Relaxed structures from a DFT study of interstitial H near the interface of SiO2 on Si(111)

They can include metastable forms and reference structures, such as a clean host or a free molecule. Learned potentials proposed many of the starting structures, and made any amorphous part.

A periodic cell (H13O170Si364, charge -1), relaxed in HSE06:
547
Lattice="11.5491 13.3358 0 -11.5491 13.3358 0 -0.2515 0.7446 30.4363" pbc="T T T"
Si 1.847 23.582 0.377
Si -2.006 3.611 0.571
Si -2.01 16.96 0.566
Si -0.067 0.257 0.694
Si 0.023 6.901 0.747
Si 3.756 6.93 0.748
Si -5.985 10.324 0.702
Si -1.979 10.257 0.686
Si 1.849 10.278 0.744
Si 5.613 10.333 0.702
Si -3.952 13.542 0.667
Si 7.616 13.542 0.666
Si -0.111 13.618 0.709
Si 0.03 20.276 0.75
Si -1.922 23.582 0.695
Si 1.952 3.461 0.77
Si -7.822 13.702 0.791
Si 3.78 13.733 0.802
Si 1.954 16.802 0.761
Si -5.885 16.923 0.848
Si 5.674 16.946 0.847
Si 3.744 20.304 0.752
Si -3.937 6.858 0.866
Si -3.93 20.19 0.861
Si -0.086 2.487 1.445
Si -3.981 9.174 1.363
Si 7.608 9.172 1.358
Si -9.7 12.391 1.399
Si -3.901 15.801 1.411
Si -0.09 15.845 1.448
Si 7.645 15.802 1.413
Si 1.895 5.726 1.5
Si -1.942 5.8 1.49
Si -0.065 9.14 1.499
Si -7.902 9.208 1.486
Si 3.757 9.153 1.528
Si -5.896 12.524 1.498
Si -2.013 12.474 1.48
Si 1.851 12.524 1.451
Si 5.677 12.525 1.512
Si 9.557 12.473 1.466
Si -1.928 19.149 1.484
Si 1.893 19.07 1.489
Si 0.043 22.528 1.472
Si -5.886 19.148 1.59
Si 5.648 19.169 1.591
Si -7.74 15.815 1.766
Si 3.819 15.844 1.768
Si -0.075 2.489 3.822
Si -1.964 5.8 3.845
Si -7.774 9.15 3.829
Si -0.076 9.14 3.848
Si -3.938 9.156 3.761
Si 7.62 9.156 3.758
Si -9.703 12.493 3.773
Si -2.007 12.479 3.834
Si 1.846 12.499 3.822
Si 9.556 12.478 3.823
Si -3.908 15.806 3.797
Si -0.081 15.832 3.825
Si 7.648 15.807 3.798
Si -1.966 19.14 3.84
Si -0.074 22.475 3.815
Si 1.87 5.776 3.86
Si 3.774 9.15 3.872
Si -5.871 12.494 3.853
Si 5.692 12.496 3.864
Si 1.87 19.119 3.851
Si -5.866 19.156 3.92
Si 5.684 19.163 3.92
Si -7.766 15.818 4.053
Si 3.79 15.827 4.055
Si -3.91 4.698 4.603
Si -0.06 4.691 4.65
Si -2.018 8.04 4.597
Si 1.85 8.017 4.617
Si -5.846 8.065 4.634
Si 5.716 8.059 4.634
Si -7.8 11.375 4.619
Si -3.937 11.365 4.6
Si -0.075 11.374 4.611
Si 3.763 11.383 4.636
Si 7.628 11.364 4.599
Si -1.994 14.704 4.614
Si 9.559 14.7 4.612
Si -3.907 18.033 4.602
Si -0.059 18.036 4.647
Si -2.006 21.38 4.594
Si 1.852 21.364 4.603
Si -0.062 24.702 4.596
Si 3.778 4.716 4.729
Si -9.726 14.681 4.659
Si -5.81 14.696 4.673
Si 1.824 14.702 4.664
Si 5.744 14.702 4.677
Si 3.776 18.062 4.728
Si -3.91 4.707 6.961
Si -0.064 4.701 6.997
Si -2.007 8.038 6.968
Si 1.852 8.027 6.97
Si -5.837 8.053 6.987
Si 5.712 8.052 6.989
Si -7.784 11.376 6.98
Si -3.924 11.362 6.962
Si -0.079 11.372 6.968
Si 3.768 11.377 6.995
Si 7.631 11.361 6.962
Si -9.719 14.694 7.013
Si -5.825 14.695 7.016
Si -1.999 14.704 6.975
Si 1.831 14.696 7.018
Si 5.727 14.697 7.019
Si 9.554 14.702 6.973
Si -3.912 18.042 6.96
Si -0.066 18.04 6.994
Si -2.008 21.373 6.964
Si 1.853 21.364 6.956
Si -0.077 24.707 6.954
Si 3.778 4.712 7.054
Si 3.779 18.051 7.052
Si 1.838 23.585 7.744
Si -0.091 0.242 7.785
Si -1.996 3.592 7.753
Si 1.849 3.585 7.791
Si -3.924 6.927 7.772
Si -0.074 6.931 7.758
Si 3.783 6.942 7.777
Si 1.837 10.25 7.75
Si -5.851 10.273 7.768
Si -1.999 10.26 7.762
Si 5.705 10.273 7.771
Si -7.773 13.595 7.782
Si -3.908 13.575 7.771
Si -0.093 13.582 7.788
Si 3.779 13.6 7.786
Si 7.645 13.575 7.771
Si -5.824 16.929 7.763
Si -1.996 16.93 7.752
Si 1.848 16.926 7.789
Si 5.725 16.931 7.763
Si -3.922 20.262 7.773
Si -0.071 20.271 7.753
Si 3.781 20.282 7.775
Si -1.992 23.595 7.759
Si -1.996 3.599 10.101
Si 1.851 3.592 10.135
Si -3.923 6.93 10.136
Si -0.062 6.933 10.117
Si 3.782 6.931 10.122
Si 1.83 10.242 10.103
Si -5.846 10.27 10.124
Si -1.995 10.264 10.128
Si 5.705 10.27 10.127
Si -7.773 13.598 10.147
Si -3.917 13.576 10.12
Si -0.098 13.58 10.143
Si 7.633 13.576 10.121
Si 11.451 13.579 10.141
Si -5.818 16.929 10.105
Si -1.998 16.935 10.1
Si 1.851 16.928 10.133
Si 5.732 16.93 10.105
Si -3.926 20.266 10.136
Si -0.061 20.27 10.112
Si 3.782 20.268 10.118
Si -1.993 23.6 10.125
Si 1.83 23.577 10.097
Si 3.777 13.599 10.15
Si -0.087 2.48 10.885
Si -1.983 5.826 10.886
Si 1.864 5.816 10.911
Si -0.087 9.14 10.942
Si -7.782 9.156 10.874
Si -3.916 9.162 10.912
Si 3.768 9.156 10.876
Si -9.71 12.457 10.88
Si -5.842 12.484 10.93
Si 1.839 12.458 10.882
Si 5.709 12.484 10.932
Si -7.747 15.847 10.887
Si -3.901 15.799 10.884
Si -0.088 15.817 10.884
Si 3.803 15.849 10.887
Si 7.649 15.799 10.885
Si -5.855 19.14 10.911
Si 5.694 19.141 10.909
Si -1.983 19.162 10.883
Si 1.864 19.152 10.908
Si -3.914 22.498 10.913
Si -0.086 22.476 10.94
Si -2.021 12.475 10.959
Si 9.53 12.474 10.959
Si -0.083 2.484 13.225
Si -1.967 5.831 13.232
Si 3.76 9.152 13.214
Si -9.72 12.442 13.223
Si 1.829 12.442 13.225
Si -3.888 15.795 13.23
Si -0.083 15.82 13.224
Si 7.662 15.795 13.231
Si -7.732 15.876 13.232
Si 3.818 15.877 13.232
Si -1.967 19.166 13.229
Si 3.761 22.488 13.211
Si 1.876 5.815 13.271
Si -0.102 9.13 13.319
Si -3.911 9.166 13.273
Si -5.845 12.487 13.294
Si -2.047 12.484 13.33
Si 5.704 12.486 13.296
Si 9.502 12.484 13.331
Si -5.863 19.129 13.268
Si 1.876 19.15 13.267
Si 5.688 19.129 13.266
Si -3.911 22.502 13.273
Si -0.101 22.466 13.316
Si -9.662 14.705 13.834
Si 1.887 14.706 13.833
Si -3.884 4.694 13.931
Si -5.855 8.043 13.94
Si 5.695 8.043 13.941
Si -3.885 18.03 13.93
Si -0.054 4.7 14.021
Si 1.866 8.034 14.048
Si -7.782 11.357 14.016
Si 3.767 11.357 14.02
Si -5.831 14.738 14.021
Si 5.718 14.738 14.021
Si -0.053 18.037 14.018
Si 1.866 21.369 14.043
Si -2.038 8.012 14.131
Si -0.119 11.37 14.063
Si -1.975 14.721 14.11
Si 9.574 14.721 14.111
Si -2.037 21.348 14.128
Si -0.119 24.705 14.063
Si -3.961 11.354 14.178
Si 7.589 11.354 14.18
Si -7.78 18.062 14.18
Si 3.769 18.063 14.178
Si -9.622 14.681 16.116
Si 1.928 14.682 16.114
Si -3.86 17.994 16.242
Si 7.69 17.994 16.244
Si -5.859 8.041 16.255
Si 5.689 8.041 16.256
Si -0.022 4.711 16.367
Si 1.876 8.037 16.401
Si -7.814 11.344 16.36
Si 3.734 11.343 16.364
Si -0.179 11.364 16.419
Si -5.834 14.748 16.364
Si 5.715 14.749 16.364
Si -0.021 18.046 16.365
Si 1.877 21.371 16.395
Si -0.179 24.698 16.42
Si -2.076 7.949 16.527
Si -1.945 14.744 16.5
Si 9.604 14.744 16.502
Si -2.076 21.283 16.524
Si -4.008 11.332 16.596
Si 7.542 11.332 16.599
Si -7.78 18.071 16.625
Si 3.769 18.072 16.622
Si -7.751 13.583 17.02
Si 3.798 13.584 17.021
Si 1.815 3.45 17.147
Si 1.762 10.275 17.09
Si -11.479 13.623 17.056
Si 0.07 13.624 17.055
Si 1.816 16.786 17.146
Si 1.765 23.609 17.082
Si -1.934 3.679 17.234
Si -4.102 6.79 17.151
Si -0.041 6.926 17.167
Si -3.937 13.642 17.164
Si 7.611 13.642 17.166
Si -5.751 16.981 17.153
Si -1.934 17.015 17.23
Si 5.798 16.981 17.153
Si -4.102 20.126 17.151
Si -0.04 20.262 17.165
Si 3.852 7.055 17.302
Si -5.995 10.155 17.264
Si -2.065 10.171 17.303
Si 5.555 10.155 17.266
Si 3.851 20.391 17.299
Si -2.065 23.503 17.303
H -7.808 13.616 18.499
H 3.741 13.62 18.5
O -11 13.794 18.634
O 0.551 13.794 18.633
O 1.526 2.993 18.723
O -4.642 6.47 18.701
O 1.646 10.307 18.721
O 1.529 16.328 18.723
O -4.641 19.806 18.701
O 1.655 23.637 18.713
O -4.114 13.855 18.788
O 7.432 13.859 18.791
O -5.413 17.22 18.76
O 6.135 17.22 18.76
O -1.82 3.913 18.872
O 4.138 7.45 18.904
O -6.305 9.852 18.877
O 5.245 9.852 18.88
O -1.82 17.25 18.867
O 4.136 20.787 18.9
O -2.011 9.979 18.951
O -2.016 23.299 18.95
Si 0.172 6.822 19.496
Si -10.348 14.967 19.541
Si 1.203 14.966 19.54
Si 0.174 20.16 19.495
Si -4.988 18.514 19.646
Si 6.559 18.515 19.647
Si -7.007 8.732 19.846
Si 4.542 8.733 19.849
H 1.216 5.843 19.873
H 1.218 19.181 19.871
O -1.286 6.271 20.041
O -1.284 19.607 20.037
O 0.609 8.284 20.103
Si 1.617 9.563 20.144
O -3.579 11.685 20.122
O 7.975 11.682 20.107
O 0.611 21.622 20.101
Si 1.62 22.9 20.139
Si -2.026 4.824 20.207
Si -3.517 13.292 20.161
Si 8.03 13.289 20.161
Si -2.024 18.161 20.202
O -2.001 13.79 20.341
O 9.542 13.795 20.346
O -9.003 14.433 20.258
O 2.545 14.43 20.261
Si -2.649 10.391 20.377
Si -2.649 23.724 20.374
O -3.618 4.917 20.454
O 3.145 9.199 20.514
O -3.616 18.253 20.452
O 3.147 22.534 20.515
O 0.134 1.901 20.715
O 0.135 15.236 20.714
O -6.233 18.713 20.675
O 5.313 18.714 20.673
O -3.557 9.238 21.04
O -6.012 8.497 21.124
O 5.535 8.501 21.13
O -3.562 22.582 21.051
O 1.116 10.647 21.219
O 1.118 23.992 21.203
O -1.494 10.718 21.434
O 7.2 13.825 21.401
O -4.341 13.851 21.396
Si -0.904 14.228 21.433
Si 10.643 14.23 21.435
O -1.491 24.056 21.425
O -1.419 4.158 21.526
O -6.782 14.734 21.543
O 4.764 14.722 21.547
O -1.416 17.491 21.519
Si -8.378 14.801 21.693
Si 3.168 14.798 21.696
O -0.152 12.898 21.941
O -0.154 26.235 21.941
Si -4.828 9.155 22.04
Si 6.716 9.158 22.05
Si -0.116 11.287 22.022
Si -0.113 24.623 22.014
O -8.837 16.295 22.127
O 2.716 16.293 22.131
Si -6.357 18.845 22.285
Si 5.186 18.847 22.282
Si -5.517 14.223 22.393
Si 6.03 14.215 22.397
O 1.394 6.832 22.597
O -5.221 10.618 22.601
O 6.315 10.617 22.619
O -1.527 15.114 22.642
O 10.021 15.116 22.645
O 1.385 20.163 22.597
O -4.917 6.09 22.68
O -4.91 19.424 22.682
O 3.943 6.439 22.766
O -8.895 13.774 22.839
O 2.645 13.774 22.844
O 3.937 19.776 22.764
Si -1.119 3.344 22.873
Si -1.118 16.679 22.866
H 0.617 7.242 22.975
H 0.619 20.594 22.975
O -6.43 17.438 23.076
O 5.114 17.439 23.071
O 0.422 3.428 23.246
O 0.424 16.764 23.239
O -5.954 12.968 23.272
O 5.59 12.971 23.292
O -4.432 8.395 23.434
O -4.966 15.338 23.403
O 6.588 15.342 23.39
O -4.433 21.73 23.44
Si 1.987 3.384 23.518
Si 1.986 16.722 23.518
O 0.026 24.154 23.536
Si 2.554 6.34 23.617
O 0.017 10.83 23.55
Si 2.548 19.68 23.617
Si -5.499 11.561 23.878
Si 6.047 11.563 23.895
Si -4.52 6.889 24.01
Si -4.515 20.222 24.013
O -1.861 4.007 24.129
O 2.443 4.805 24.064
O -1.858 17.344 24.12
O 2.442 18.142 24.064
Si -5.563 16.615 24.16
Si 5.983 16.614 24.15
Si -9.269 14.035 24.402
Si 2.27 14.039 24.406
O -3.121 6.322 24.623
O -9.194 15.625 24.645
O 2.345 15.628 24.65
O -3.118 19.656 24.63
O -10.784 13.591 24.671
O 0.754 13.595 24.677
O -6.733 11.043 24.769
O 4.821 11.052 24.804
O -4.324 17.396 24.802
O 7.217 17.4 24.797
O -4.214 11.753 24.859
O 7.334 11.752 24.871
H -1.686 13.099 24.896
H 9.861 13.136 24.877
O 2.369 7.137 25.022
Si 0.724 10.576 24.967
O 2.303 10.876 24.954
O 2.363 20.479 25.02
Si 0.715 23.919 24.966
O 2.293 24.222 24.964
Si -2.91 4.759 25.067
Si -2.901 18.092 25.068
O -5.738 19.961 25.062
O 5.81 19.968 25.062
O 0.589 9.015 25.301
O -8.225 13.242 25.342
O 0.586 22.359 25.305
O 3.309 13.245 25.351
O -6.53 16.215 25.385
O 5.016 16.199 25.371
Si -7.99 11.656 25.578
Si 3.548 11.662 25.589
Si -0.431 13.06 25.643
Si -0.437 26.416 25.63
O 0.015 11.544 26.046
O -0.026 24.888 26.02
Si 1.469 7.929 26.106
Si 1.468 21.272 26.109
Si -4.01 11.964 26.457
Si 7.535 11.977 26.467
O -2.476 4.655 26.618
O -2.45 17.978 26.614
Si -5.803 19.617 26.649
Si 5.734 19.613 26.648
O -2.603 11.298 26.907
O 8.933 11.304 26.921
O -4.05 13.525 26.857
O 7.505 13.542 26.854
O 10.975 14.002 26.935
Si 5.083 16.597 26.937
O 0.34 7.13 26.971
O -0.568 13.962 26.962
Si -6.448 16.61 26.951
O 5.794 18.049 27.033
O -5.725 18.058 27.045
O 0.339 20.471 26.971
O -4.506 7.025 27.178
O 2.469 8.578 27.2
O -5.17 11.209 27.249
O -7.744 11.436 27.157
O 3.761 11.449 27.18
O -4.506 20.389 27.17
O 2.472 21.917 27.198
O 4.371 6.804 27.278
O 6.355 11.253 27.266
O 4.364 20.143 27.273
O -7.891 16.697 27.636
O 3.632 16.664 27.613
O -5.624 15.472 27.729
O 5.908 15.466 27.724
O -0.635 3.173 27.801
O -0.917 9.372 27.804
O -3.058 15.735 27.785
O 8.47 15.754 27.802
O -0.614 16.482 27.809
O -0.925 22.709 27.798
Si -2.147 3.716 27.9
O 1.574 15.117 27.942
O -9.984 15.204 27.895
Si -2.128 17.035 27.895
Si -0.024 1.691 28.041
Si 3.761 8.079 28.036
O 4.88 9.232 28.035
Si -6.516 10.821 28.013
Si 5.012 10.835 28.013
H -9.785 12.81 27.996
Si -4.245 14.684 27.967
Si 7.293 14.691 27.969
Si 3.755 21.413 28.046
O -2.077 7.05 28.105
Si -0.641 7.787 28.09
O -6.664 9.219 28.058
Si -2.236 10.271 28.101
Si -0.022 14.995 28.059
O -2.08 20.39 28.1
Si -0.642 21.127 28.092
Si -2.234 23.614 28.111
Si -3.574 7.626 28.312
O -3.472 9.234 28.256
Si -3.571 20.973 28.313
O -3.476 22.581 28.272
H -10.094 12.241 28.364
Si -8.86 16.012 28.719
Si 2.692 15.98 28.721
O -2.346 4.425 29.346
O -2.335 17.745 29.339
O -0.434 1.111 29.486
O 0.008 7.617 29.55
O 3.387 7.681 29.541
O -2.079 11.093 29.476
O 5.07 11.348 29.531
O -6.43 11.359 29.519
O -4.224 14.089 29.461
O 7.306 14.088 29.461
O -0.452 14.416 29.501
O 0 20.945 29.549
O 3.386 20.987 29.542
O -2.077 24.438 29.481
O 1.994 3.854 29.607
O -8.073 14.927 29.634
O 3.513 14.919 29.64
O 1.99 17.154 29.605
O -4.258 7.228 29.699
H 1.612 10.984 29.688
O -4.264 20.56 29.693
H -6.287 17.689 29.804
H 5.264 17.696 29.803
